Relaxed surfaces of LuNiCa (Pmmn)

Miller indices refer to the conventional cell with roughly a = 3.7 Å, b = 3.9 Å, c = 21.3 Å. A slab's termination, or an adsorbate's site, needn't be the most stable one. Unless it was free, the lattice is the bulk crystal's, which may come from another functional.

A (001) slab (4 Ca, 4 Lu and 4 Ni atoms), relaxed in RPBE with the first 8 atoms held:
12
Lattice="3.811 0 0 0 4.0171 0 0 0 33.8871" pbc="T T F"
Ni 2.858 1.004 10.74
Ni 2.858 3.013 12.245
Lu 0.953 1.004 12.962
Lu 2.858 3.013 15.2
Ni 0.953 1.004 15.917
Ni 0.953 3.013 17.423
Lu 2.858 1.004 18.05
Ca 0.953 3.013 20.543
Ca 2.858 1.004 7.678
Lu 0.953 3.013 10.112
Ca 2.858 1.004 23.403
Ca 0.953 3.013 26.163

A (001) slab with H added as an adsorbate (8 Ca, 1 H, 8 Lu and 8 Ni atoms), relaxed in RPBE with the first 18 atoms held:
25
Lattice="3.811 4.0171 0 -3.811 4.0171 0 0 0 33.8871" pbc="T T F"
Ca -2.858 3.013 6.474
Ca 0.953 3.013 6.474
Ca -0.953 1.004 9.234
Ca -0.953 5.021 9.234
Ca -2.858 3.013 12.095
Ca 0.953 3.013 12.095
Lu -0.953 1.004 14.587
Lu -0.953 5.021 14.587
Ni -2.858 3.013 15.214
Ni 0.953 3.013 15.214
Ni 0.953 1.004 16.72
Ni 0.953 5.021 16.72
Lu -0.953 3.013 17.437
Lu 2.858 3.013 17.437
Lu 0.953 1.004 19.675
Lu 0.953 5.021 19.675
Ni -0.953 3.013 20.392
Ni 2.858 3.013 20.392
Ni -0.953 1.008 21.91
Ni -0.953 5.017 21.91
Lu 0.949 7.03 22.49
Lu 0.959 3.013 22.571
Ca -0.916 1.032 24.9
H 0.842 3.013 24.872
Ca -0.916 4.994 24.9

A (001) slab with H added as an adsorbate (8 Ca, 1 H, 8 Lu and 8 Ni atoms), relaxed in RPBE with the first 20 atoms held:
25
Lattice="3.811 4.0171 0 -3.811 4.0171 0 0 0 33.8871" pbc="T T F"
Ca -0.953 1.004 6.428
Ca -0.953 5.021 6.428
Lu -2.858 3.013 8.862
Lu 0.953 3.013 8.862
Ni -0.953 1.004 9.49
Ni -0.953 5.021 9.49
Ni -0.953 3.013 10.995
Ni 2.858 3.013 10.995
Lu 0.953 1.004 11.712
Lu 0.953 5.021 11.712
Lu -0.953 3.013 13.95
Lu 2.858 3.013 13.95
Ni 0.953 1.004 14.667
Ni 0.953 5.021 14.667
Ni -2.858 3.013 16.173
Ni 0.953 3.013 16.173
Lu -0.953 1.004 16.8
Lu -0.953 5.021 16.8
Ca -2.858 3.013 19.293
Ca 0.953 3.013 19.293
Ca -0.953 1.005 22.059
Ca -0.952 5.032 22.222
H -0.953 4.563 24.612
Ca -2.81 3.126 24.816
Ca 0.904 3.126 24.816
